Relaxed structures: Fd-3m YNi2(110) on Fm-3m Ir(111)

2 cells of YNi2(110) on 11 of Ir(111), with [001] along [2-31]; the film is strained by +2.3% and −4.1% in the plane and +0.9% along its normal. The learned potential PET-MAD placed the film on the substrate, for up to three pairs of terminations. DFT then relaxed up to 6 Å on each side of the interface, with the rest of the substrate held and the rest of the film rigid, and the same atoms of each slab alone.

The interface (66 Ir, 40 Ni and 20 Y atoms), relaxed in r2SCAN+rVV10:
126
Lattice="-1.355 7.0409 0 -9.4852 -2.347 0 0 0 38.4" pbc="T T F"
Ir -8.126 -1.566 7.117
Ir -9.481 0.781 7.117
Ir -6.771 0.781 7.117
Ir -4.061 0.781 7.117
Ir -1.351 0.781 7.117
Ir -8.126 3.128 7.117
Ir -5.416 3.128 7.117
Ir -2.706 3.128 7.117
Ir -6.771 5.475 7.117
Ir -4.061 5.475 7.117
Ir -1.351 5.475 7.117
Ir -9.482 -0.784 9.281
Ir -6.773 -0.784 9.281
Ir -4.062 -0.784 9.281
Ir -8.127 1.563 9.281
Ir -5.417 1.563 9.281
Ir -2.707 1.563 9.281
Ir -9.482 3.91 9.281
Ir -6.773 3.91 9.281
Ir -4.062 3.91 9.281
Ir -1.352 3.91 9.281
Ir -2.707 6.257 9.281
Ir -8.13 0 11.483
Ir -5.42 0 11.483
Ir -2.71 0 11.483
Ir 0 0 11.483
Ir -9.485 2.347 11.483
Ir -6.775 2.347 11.483
Ir -4.065 2.347 11.483
Ir -1.355 2.347 11.483
Ir -8.13 4.694 11.483
Ir -5.42 4.694 11.483
Ir -2.71 4.694 11.483
Ir -8.129 -1.56 13.692
Ir -9.483 0.781 13.679
Ir -6.77 0.785 13.694
Ir -4.055 0.79 13.694
Ir -1.355 0.792 13.699
Ir -8.127 3.14 13.68
Ir -5.417 3.132 13.691
Ir -2.714 3.132 13.694
Ir -6.773 5.481 13.694
Ir -4.064 5.48 13.693
Ir -1.35 5.479 13.688
Ir -9.487 -0.777 15.904
Ir -6.772 -0.787 15.902
Ir -4.076 -0.796 15.885
Ir -8.153 1.578 15.866
Ir -5.417 1.576 15.893
Ir -2.706 1.575 15.927
Ir -9.482 3.906 15.898
Ir -6.795 3.905 15.895
Ir -4.074 3.908 15.93
Ir -1.372 3.907 15.864
Ir -2.692 6.265 15.891
Ir -8.099 0.042 18.034
Ir -6.809 2.293 18.027
Ir -2.728 4.73 18.045
Ir -9.445 -2.324 18.097
Ir -5.376 0.021 18.088
Ir -2.696 -0.018 18.053
Ir -9.502 2.309 18.07
Ir -5.458 4.688 18.1
Ir -4.062 2.335 18.162
Ir -1.348 2.336 18.181
Ir -8.11 4.69 18.264
Ni -1.604 4.084 20.039
Ni -8.334 -1.037 20.097
Ni -3.796 0.598 20.059
Ni -6.527 3.359 20.091
Y -1.159 0.118 20.671
Y -9.123 3.372 20.733
Y -4.227 4.554 20.653
Y -5.75 -1.053 20.765
Ni -7.431 1.166 20.971
Ni -2.693 2.339 21.196
Ni -9.742 0.422 21.254
Ni -5.133 1.915 21.27
Ni -8.23 -0.982 22.444
Ni -3.556 0.251 22.394
Ni -6.657 3.322 22.44
Ni -1.838 4.431 22.379
Y -6.065 0.562 23.532
Y -1.316 1.677 23.549
Y -8.823 1.781 23.522
Y -4.085 3.014 23.548
Ni -10.481 4.086 23.589
Ni -5.762 5.294 23.596
Ni -3.377 5.86 23.568
Ni -8.121 4.69 23.676
Ni -8.293 -0.879 24.9
Ni -3.551 0.288 24.876
Ni -6.594 3.216 24.899
Ni -1.848 4.396 24.872
Y -5.773 -1.168 26.119
Y -1.03 0.005 26.119
Ni -9.813 0.584 26.12
Ni -7.444 1.165 26.119
Ni -5.071 1.758 26.12
Ni -2.702 2.339 26.119
Y -9.112 3.507 26.12
Y -4.369 4.68 26.12
Ni -8.282 -0.91 27.374
Ni -3.54 0.264 27.374
Ni -6.602 3.247 27.372
Ni -1.859 4.42 27.372
Y -6.047 0.55 28.578
Y -1.304 1.723 28.578
Y -8.836 1.79 28.578
Y -4.094 2.963 28.578
Ni -10.496 4.101 28.731
Ni -8.123 4.69 28.702
Ni -5.753 5.274 28.731
Ni -3.38 5.863 28.702
Ni -8.271 -0.987 29.961
Ni -3.528 0.187 29.961
Ni -6.616 3.324 29.961
Ni -1.874 4.498 29.961
Ni -7.447 1.166 30.822
Ni -2.705 2.339 30.822
Ni -9.819 0.581 30.893
Ni -5.076 1.755 30.893
Y -5.831 -0.936 31.296
Y -1.089 0.238 31.296
Y -9.049 3.281 31.292
Y -4.306 4.454 31.292

The strained slab of Fd-3m YNi2(110) alone (40 Ni and 20 Y atoms), relaxed in r2SCAN+rVV10:
60
Lattice="-1.355 7.0409 0 -9.4852 -2.347 0 0 0 25.6" pbc="T T F"
Ni -8.306 -0.833 7.157
Ni -3.564 0.34 7.157
Ni -6.585 3.167 7.157
Ni -1.843 4.341 7.157
Y -5.793 -1.048 7.909
Y -1.05 0.125 7.909
Y -9.099 3.382 7.906
Y -4.356 4.555 7.906
Ni -9.817 0.58 8.349
Ni -5.075 1.754 8.349
Ni -7.446 1.167 8.355
Ni -2.703 2.341 8.355
Ni -8.284 -0.935 9.462
Ni -3.541 0.238 9.462
Ni -6.609 3.27 9.462
Ni -1.866 4.444 9.462
Y -6.061 0.532 10.705
Y -1.318 1.706 10.705
Y -8.831 1.803 10.704
Y -4.089 2.977 10.704
Ni -10.495 4.101 10.666
Ni -8.123 4.688 10.683
Ni -5.752 5.275 10.666
Ni -3.381 5.861 10.683
Ni -8.291 -0.897 11.96
Ni -3.548 0.277 11.96
Ni -6.601 3.231 11.96
Ni -1.858 4.404 11.96
Y -5.775 -1.169 13.223
Y -1.032 0.004 13.223
Ni -9.816 0.583 13.224
Ni -7.447 1.164 13.222
Ni -5.073 1.756 13.224
Ni -2.704 2.338 13.222
Y -9.114 3.506 13.223
Y -4.372 4.679 13.223
Ni -8.285 -0.911 14.477
Ni -3.542 0.262 14.477
Ni -6.605 3.246 14.475
Ni -1.862 4.419 14.475
Y -6.05 0.549 15.682
Y -1.307 1.722 15.682
Y -8.839 1.788 15.682
Y -4.096 2.962 15.682
Ni -10.498 4.099 15.834
Ni -8.125 4.689 15.805
Ni -5.756 5.273 15.834
Ni -3.383 5.862 15.805
Ni -8.274 -0.988 17.064
Ni -3.531 0.185 17.064
Ni -6.619 3.323 17.065
Ni -1.876 4.497 17.065
Ni -7.45 1.164 17.925
Ni -2.707 2.338 17.925
Ni -9.821 0.58 17.997
Ni -5.079 1.753 17.997
Y -5.834 -0.937 18.4
Y -1.091 0.236 18.4
Y -9.052 3.279 18.395
Y -4.309 4.453 18.395

The interface (66 Ir, 40 Ni and 20 Y atoms), relaxed in r2SCAN+rVV10:
126
Lattice="-1.355 7.0409 0 -9.4852 -2.347 0 0 0 38.4" pbc="T T F"
Ir -8.126 -1.566 6.877
Ir -9.481 0.781 6.877
Ir -6.771 0.781 6.877
Ir -4.061 0.781 6.877
Ir -1.351 0.781 6.877
Ir -8.126 3.128 6.877
Ir -5.416 3.128 6.877
Ir -2.706 3.128 6.877
Ir -6.771 5.475 6.877
Ir -4.061 5.475 6.877
Ir -1.351 5.475 6.877
Ir -9.482 -0.784 9.042
Ir -6.773 -0.784 9.042
Ir -4.062 -0.784 9.042
Ir -8.127 1.563 9.042
Ir -5.417 1.563 9.042
Ir -2.707 1.563 9.042
Ir -9.482 3.91 9.042
Ir -6.773 3.91 9.042
Ir -4.062 3.91 9.042
Ir -1.352 3.91 9.042
Ir -2.707 6.257 9.042
Ir -8.13 0 11.243
Ir -5.42 0 11.243
Ir -2.71 0 11.243
Ir 0 0 11.243
Ir -9.485 2.347 11.243
Ir -6.775 2.347 11.243
Ir -4.065 2.347 11.243
Ir -1.355 2.347 11.243
Ir -8.13 4.694 11.243
Ir -5.42 4.694 11.243
Ir -2.71 4.694 11.243
Ir -9.496 0.783 13.434
Ir -6.767 0.782 13.444
Ir -4.053 0.785 13.445
Ir -8.135 3.129 13.441
Ir -5.41 3.132 13.43
Ir -8.135 -1.562 13.46
Ir -1.356 0.794 13.469
Ir -2.707 3.127 13.466
Ir -6.774 5.491 13.451
Ir -4.064 5.477 13.473
Ir -1.369 5.472 13.455
Ir -8.154 1.55 15.608
Ir -5.403 1.57 15.615
Ir -9.5 3.906 15.64
Ir -6.769 3.905 15.575
Ir -6.791 -0.759 15.669
Ir -4.069 -0.763 15.681
Ir -9.48 -0.747 15.681
Ir -2.733 1.579 15.69
Ir -4.056 3.891 15.699
Ir -1.37 3.904 15.7
Ir -2.717 6.276 15.656
Ir -6.767 2.336 17.681
Ir -9.411 -2.29 17.789
Ir -8.096 4.68 17.76
Ir -5.448 4.667 17.814
Ir -2.776 0.038 17.909
Ir -5.424 0.052 17.878
Ir -1.361 2.304 17.926
Ir -9.426 2.368 17.873
Ir -2.729 4.755 17.873
Ir -8.14 0.039 18.111
Ir -4.064 2.396 18.374
Ni -6.901 5.474 19.704
Ni -2.511 6.563 19.725
Ni -2.461 1.37 20.216
Y -6.524 2.584 20.25
Y -1.421 3.944 20.233
Ni -9.464 -0.652 20.264
Ni -4.677 0.569 20.344
Y -9.249 4.26 20.323
Y -4.426 4.99 20.413
Ni -7.135 -0.063 20.505
Ni -8.624 1.388 21.841
Ni -3.89 2.55 21.765
Ni -6.934 5.555 21.948
Ni -2.19 6.726 21.928
Y -3.337 -0.081 22.926
Y -1.391 2.342 22.929
Y -8.102 -1.204 23.02
Y -6.088 1.171 22.986
Ni -10.153 2.895 23.009
Ni -7.792 3.481 23.001
Ni -5.418 4.037 23.034
Ni -3.034 4.636 23.023
Ni -8.639 1.437 24.298
Ni -3.88 2.585 24.27
Ni -6.934 5.52 24.342
Ni -2.2 6.702 24.335
Ni -9.482 -0.631 25.545
Ni -7.113 -0.05 25.547
Ni -4.74 0.542 25.545
Ni -2.37 1.124 25.547
Y -6.411 2.876 25.546
Y -1.669 4.049 25.546
Y -9.169 4.068 25.546
Y -4.427 5.242 25.546
Ni -8.639 1.428 26.805
Ni -3.897 2.601 26.805
Ni -6.94 5.511 26.774
Ni -2.198 6.684 26.774
Y -8.097 -1.262 28.03
Y -3.354 -0.088 28.03
Y -6.135 1.169 28.049
Y -1.392 2.342 28.049
Ni -10.154 2.877 28.096
Ni -7.782 3.465 28.122
Ni -5.412 4.051 28.096
Ni -3.039 4.639 28.122
Ni -6.926 5.476 29.243
Ni -2.183 6.649 29.243
Ni -8.656 1.527 29.396
Ni -3.914 2.7 29.396
Ni -9.482 -0.649 30.331
Ni -4.739 0.524 30.331
Ni -7.13 -0.032 30.372
Ni -2.387 1.141 30.372
Y -6.314 2.692 30.815
Y -1.571 3.865 30.815
Y -9.164 4.272 30.825
Y -4.422 5.445 30.825
Ni -6.938 5.531 31.528
Ni -2.195 6.705 31.528

The strained slab of Fd-3m YNi2(110) alone (40 Ni and 20 Y atoms), relaxed in r2SCAN+rVV10:
60
Lattice="-1.355 7.0409 0 -9.4852 -2.347 0 0 0 25.6" pbc="T T F"
Ni -6.938 5.594 6.78
Ni -2.196 6.767 6.78
Y -6.33 2.761 7.517
Y -1.585 3.937 7.519
Y -9.172 4.298 7.601
Y -4.43 5.469 7.604
Ni -9.505 -0.595 8.008
Ni -7.146 0.012 7.959
Ni -4.762 0.579 8.008
Ni -2.404 1.186 7.96
Ni -8.664 1.569 8.925
Ni -3.922 2.742 8.925
Ni -6.96 5.542 9.072
Ni -2.217 6.715 9.072
Ni -10.173 2.936 10.229
Ni -7.808 3.527 10.218
Ni -5.43 4.11 10.229
Ni -3.065 4.7 10.219
Y -8.126 -1.194 10.34
Y -3.383 -0.021 10.341
Y -6.161 1.232 10.283
Y -1.418 2.405 10.284
Ni -8.665 1.482 11.529
Ni -3.922 2.656 11.529
Ni -6.957 5.546 11.548
Ni -2.214 6.72 11.548
Ni -9.506 -0.592 12.805
Ni -7.137 -0.011 12.807
Ni -4.763 0.582 12.805
Ni -2.394 1.163 12.807
Y -6.435 2.915 12.806
Y -9.193 4.108 12.806
Y -1.692 4.088 12.806
Y -4.45 5.281 12.806
Ni -6.964 5.55 14.034
Ni -2.221 6.723 14.034
Ni -8.663 1.467 14.066
Ni -3.92 2.64 14.066
Y -8.121 -1.223 15.29
Y -3.378 -0.049 15.29
Y -6.158 1.208 15.309
Y -1.416 2.382 15.309
Ni -10.178 2.917 15.356
Ni -7.805 3.505 15.382
Ni -5.435 4.09 15.356
Ni -3.063 4.678 15.382
Ni -6.949 5.515 16.503
Ni -2.207 6.689 16.503
Ni -8.68 1.566 16.657
Ni -3.937 2.739 16.657
Ni -9.505 -0.61 17.592
Ni -7.153 0.007 17.633
Ni -4.763 0.563 17.592
Ni -2.411 1.18 17.633
Y -6.337 2.731 18.076
Y -1.595 3.905 18.076
Y -9.188 4.311 18.085
Y -4.445 5.484 18.085
Ni -6.961 5.571 18.788
Ni -2.219 6.744 18.788

The interface (66 Ir, 40 Ni and 20 Y atoms), relaxed in r2SCAN+rVV10:
126
Lattice="-1.355 7.0409 0 -9.4852 -2.347 0 0 0 38.4" pbc="T T F"
Ir -8.126 -1.566 7.007
Ir -9.481 0.781 7.007
Ir -6.771 0.781 7.007
Ir -4.061 0.781 7.007
Ir -1.351 0.781 7.007
Ir -8.126 3.128 7.007
Ir -5.416 3.128 7.007
Ir -2.706 3.128 7.007
Ir -6.771 5.475 7.007
Ir -4.061 5.475 7.007
Ir -1.351 5.475 7.007
Ir -9.482 -0.784 9.172
Ir -6.773 -0.784 9.172
Ir -4.062 -0.784 9.172
Ir -8.127 1.563 9.172
Ir -5.417 1.563 9.172
Ir -2.707 1.563 9.172
Ir -9.482 3.91 9.172
Ir -6.773 3.91 9.172
Ir -4.062 3.91 9.172
Ir -1.352 3.91 9.172
Ir -2.707 6.257 9.172
Ir -8.13 0 11.373
Ir -5.42 0 11.373
Ir -2.71 0 11.373
Ir 0 0 11.373
Ir -9.485 2.347 11.373
Ir -6.775 2.347 11.373
Ir -4.065 2.347 11.373
Ir -1.355 2.347 11.373
Ir -8.13 4.694 11.373
Ir -5.42 4.694 11.373
Ir -2.71 4.694 11.373
Ir -8.123 -1.566 13.576
Ir -9.497 0.782 13.585
Ir -6.77 0.774 13.57
Ir -4.064 0.787 13.581
Ir -1.365 0.778 13.582
Ir -8.128 3.132 13.578
Ir -5.419 3.131 13.594
Ir -2.713 3.137 13.591
Ir -6.774 5.475 13.574
Ir -4.064 5.481 13.572
Ir -1.356 5.472 13.588
Ir -8.131 1.545 15.725
Ir -9.509 -0.805 15.752
Ir -6.758 -0.787 15.79
Ir -4.082 -0.753 15.757
Ir -5.428 1.541 15.788
Ir -2.721 1.569 15.787
Ir -9.492 3.925 15.784
Ir -6.793 3.929 15.799
Ir -4.079 3.94 15.788
Ir -1.377 3.926 15.826
Ir -2.71 6.259 15.812
Ir -8.133 -0.025 17.881
Ir -6.78 2.299 17.939
Ir -9.402 2.382 17.932
Ir -4.103 2.402 17.916
Ir -2.704 -0.009 17.989
Ir -0.006 0.014 18.021
Ir -1.299 2.389 17.983
Ir -5.463 4.759 17.966
Ir -8.116 4.712 18.066
Ir -2.786 4.723 18.168
Ir -5.334 0.108 18.577
Y -2.795 1.677 20.248
Ni -9.571 4.779 20.201
Ni -4.844 5.926 20.18
Ni -2.49 6.525 20.22
Y -5.58 3.137 20.302
Y -0.97 4.302 20.336
Ni -7.226 5.346 20.336
Y -7.564 0.628 20.362
Ni -5.016 0.326 21.52
Ni -0.287 1.462 21.61
Ni -8.128 3.376 21.635
Ni -3.404 4.549 21.616
Y -7.262 -1.084 22.844
Y -2.546 0.099 22.836
Ni -8.965 1.251 22.832
Ni -6.577 1.837 22.812
Ni -4.204 2.424 22.823
Ni -1.841 3.006 22.809
Y -10.621 3.615 22.855
Y -5.871 4.763 22.859
Ni -5.057 0.381 24.067
Ni -0.316 1.565 24.096
Ni -8.097 3.274 24.102
Ni -3.353 4.46 24.096
Y -7.571 0.652 25.356
Y -2.828 1.826 25.356
Y -5.586 3.018 25.356
Y -0.844 4.192 25.356
Ni -9.627 4.77 25.357
Ni -7.258 5.352 25.355
Ni -4.884 5.944 25.357
Ni -2.515 6.525 25.355
Ni -5.053 0.373 26.593
Ni -0.311 1.547 26.593
Ni -8.104 3.296 26.594
Ni -3.362 4.469 26.594
Y -7.288 -1.048 27.878
Y -2.545 0.125 27.878
Ni -8.954 1.247 27.902
Ni -6.581 1.835 27.873
Ni -4.211 2.42 27.902
Ni -1.839 3.008 27.873
Y -10.611 3.545 27.878
Y -5.868 4.719 27.878
Ni -5.079 0.433 29.076
Ni -0.336 1.607 29.076
Ni -8.08 3.236 29.079
Ni -3.337 4.409 29.079
Ni -9.629 4.769 30.19
Ni -7.258 5.356 30.201
Ni -4.886 5.942 30.19
Ni -2.516 6.529 30.201
Y -7.549 0.505 30.731
Y -2.806 1.678 30.731
Y -5.603 3.168 30.73
Y -0.861 4.341 30.73
Ni -9.766 -0.879 31.377
Ni -5.024 0.295 31.377
Ni -8.128 3.383 31.379
Ni -3.385 4.557 31.379

The strained slab of Fd-3m YNi2(110) alone (40 Ni and 20 Y atoms), relaxed in r2SCAN+rVV10:
60
Lattice="-1.355 7.0409 0 -9.4852 -2.347 0 0 0 25.6" pbc="T T F"
Y -7.545 0.45 7.215
Y -2.804 1.623 7.216
Y -5.675 3.259 7.21
Y -0.932 4.431 7.212
Ni -9.66 4.785 7.581
Ni -4.918 5.959 7.582
Ni -7.289 5.372 7.66
Ni -2.547 6.546 7.66
Ni -5.091 0.47 8.526
Ni -0.348 1.644 8.525
Ni -8.129 3.233 8.524
Ni -3.387 4.406 8.525
Ni -8.981 1.265 9.756
Ni -6.61 1.852 9.773
Ni -4.238 2.438 9.756
Ni -1.867 3.025 9.773
Y -7.324 -1.05 9.916
Y -2.581 0.122 9.917
Y -5.894 4.753 9.916
Y -1.151 5.928 9.916
Ni -5.095 0.42 11.106
Ni -0.352 1.593 11.106
Ni -8.124 3.283 11.106
Ni -3.381 4.457 11.106
Y -7.6 0.67 12.38
Y -2.858 1.843 12.38
Y -5.616 3.036 12.38
Y -0.873 4.209 12.38
Ni -9.656 4.788 12.381
Ni -7.287 5.369 12.379
Ni -4.914 5.961 12.381
Ni -2.545 6.543 12.379
Ni -5.083 0.391 13.617
Ni -0.34 1.564 13.617
Ni -8.134 3.313 13.619
Ni -3.392 4.487 13.619
Y -7.317 -1.031 14.902
Y -2.575 0.143 14.902
Ni -8.983 1.264 14.926
Ni -6.611 1.852 14.898
Ni -4.241 2.438 14.926
Ni -1.868 3.026 14.898
Y -5.898 4.736 14.903
Y -1.155 5.91 14.903
Ni -5.109 0.451 16.101
Ni -0.366 1.624 16.101
Ni -8.11 3.253 16.103
Ni -3.367 4.427 16.103
Ni -9.659 4.786 17.215
Ni -7.288 5.373 17.226
Ni -4.916 5.96 17.215
Ni -2.545 6.547 17.226
Y -7.579 0.522 17.755
Y -2.836 1.696 17.755
Y -5.633 3.186 17.755
Y -0.89 4.359 17.755
Ni -5.053 0.312 18.402
Ni -0.311 1.486 18.402
Ni -8.158 3.401 18.404
Ni -3.415 4.574 18.404
